Relaxed structures: InAs/In0.1875Al0.6875Ga0.125As0.375Sb0.625 on InP(001)

Each layer is strained to the substrate's lattice, and an alloy is one quasirandom cell.

Bulk In0.1875Al0.6875Ga0.125As0.375Sb0.625, strained in its (001) plane (11 Al, 6 As, 2 Ga, 3 In and 10 Sb atoms), relaxed in r2SCAN+rVV10:
32
Lattice="8.3226 0 0 0 8.3226 0 0 0 12.3717" pbc="T T T"
Al 0.019 4.154 0.583
Al 4.14 4.031 0.687
Al 0.01 0.032 0.761
In 4.151 0.103 0.867
Sb 6.285 4.043 2.175
As 1.942 0.039 2.331
As 6.378 0.132 2.263
Sb 2.033 4.135 2.256
Al 2.025 6.334 3.724
In 6.277 6.311 3.731
Al 1.946 2.001 3.832
Ga 6.378 2.022 3.832
Sb 4.174 2.115 5.275
Sb 4.067 6.183 5.349
As 0.005 2.056 5.362
Sb 0.078 6.257 5.476
Al 0.003 0.139 6.909
Al 0.012 4.015 6.871
In 4.157 0.007 7.042
Al 4.158 4.133 6.979
Sb 6.292 4.123 8.547
Sb 6.368 0.045 8.649
Sb 2.038 4.111 8.553
Sb 1.949 0.045 8.651
Al 1.93 6.226 10.142
Ga 6.389 6.232 10.13
Al 2.056 2.094 10.248
Al 6.272 2.101 10.263
As 4.15 2.122 11.556
Sb 4.172 6.193 11.565
As 0.017 2.061 11.657
As 0 6.276 11.68

A superlattice of the two layers (16 Al, 33 As, 3 Ga, 29 In and 15 Sb atoms), relaxed in r2SCAN:
96
Lattice="8.3226 0 0 0 8.3226 0 0 0 37.4814" pbc="T T T"
In 0.015 4.047 0.72
In 4.154 0.034 0.848
In 0.009 0.082 0.767
In 4.151 4.116 0.753
As 2.073 4.115 2.338
As 6.254 4.134 2.307
As 2.059 0.035 2.386
As 6.266 0.017 2.362
In 6.24 2.09 3.941
In 2.064 6.225 3.895
In 6.264 6.223 3.895
In 2.082 2.088 3.978
As 4.171 2.084 5.527
As 8.312 2.086 5.528
As 0.002 6.231 5.5
As 4.164 6.232 5.463
In 4.163 4.176 7.08
In 8.321 4.166 7.095
In 4.164 8.302 7.068
In 8.32 8.314 7.083
As 2.085 4.164 8.661
As 6.237 4.164 8.663
As 2.086 8.318 8.655
As 6.236 8.317 8.657
In 2.085 2.08 10.235
In 6.237 2.08 10.235
In 2.084 6.242 10.238
In 6.236 6.241 10.235
As 4.162 2.092 11.823
As 8.321 2.082 11.811
As 4.163 6.233 11.817
As 8.319 6.244 11.8
In 4.164 4.167 13.417
In 8.317 4.171 13.381
In 4.166 8.321 13.379
In 8.316 8.316 13.381
As 2.081 8.303 14.942
As 2.061 4.185 14.972
As 6.259 4.175 14.989
As 6.239 8.318 14.964
In 2.057 2.066 16.489
In 6.264 2.071 16.54
In 2.071 6.262 16.567
In 6.249 6.261 16.571
As 0.025 2.033 18.136
As 4.136 2.135 18.056
As 4.158 6.199 18.152
As 0 6.308 18.189
Al 0.024 4.152 19.392
Al 4.13 4.127 19.454
Al 0.014 0.032 19.615
In 4.142 0.052 19.661
Sb 6.271 4.054 20.959
As 6.361 0.12 21.076
Sb 2.042 4.145 21.057
As 1.953 0.032 21.157
Al 2.019 6.328 22.543
In 6.282 6.302 22.546
Al 1.962 2.009 22.631
Ga 6.354 2.029 22.618
Sb 4.173 2.116 24.091
As 8.321 2.061 24.139
Sb 4.066 6.179 24.157
Sb 0.077 6.256 24.291
Al 0.001 0.15 25.7
Al 0.009 4.007 25.666
Al 4.157 4.135 25.785
In 4.157 0.001 25.851
Sb 2.034 4.111 27.348
Sb 6.295 4.123 27.341
Sb 1.942 0.049 27.45
Sb 6.374 0.049 27.448
Al 1.927 6.225 28.933
Ga 6.4 6.23 28.922
Al 2.052 2.1 29.044
Al 6.276 2.108 29.058
As 4.151 2.124 30.337
Sb 4.176 6.188 30.346
As 0.017 2.072 30.456
As 0.004 6.267 30.477
Al 4.141 4.026 31.841
Al 0.02 4.156 31.774
Al 0.011 0.031 31.91
In 4.154 0.101 32.01
As 6.38 0.134 33.404
Sb 6.27 4.041 33.351
Sb 2.053 4.132 33.431
As 1.944 0.044 33.467
In 6.243 6.326 34.886
Al 2.053 6.352 34.869
Al 1.949 1.985 34.993
Ga 6.391 2.007 34.996
Sb 4.18 2.026 36.422
As 0.012 2.041 36.5
Sb 4.057 6.284 36.536
Sb 0.082 6.248 36.561
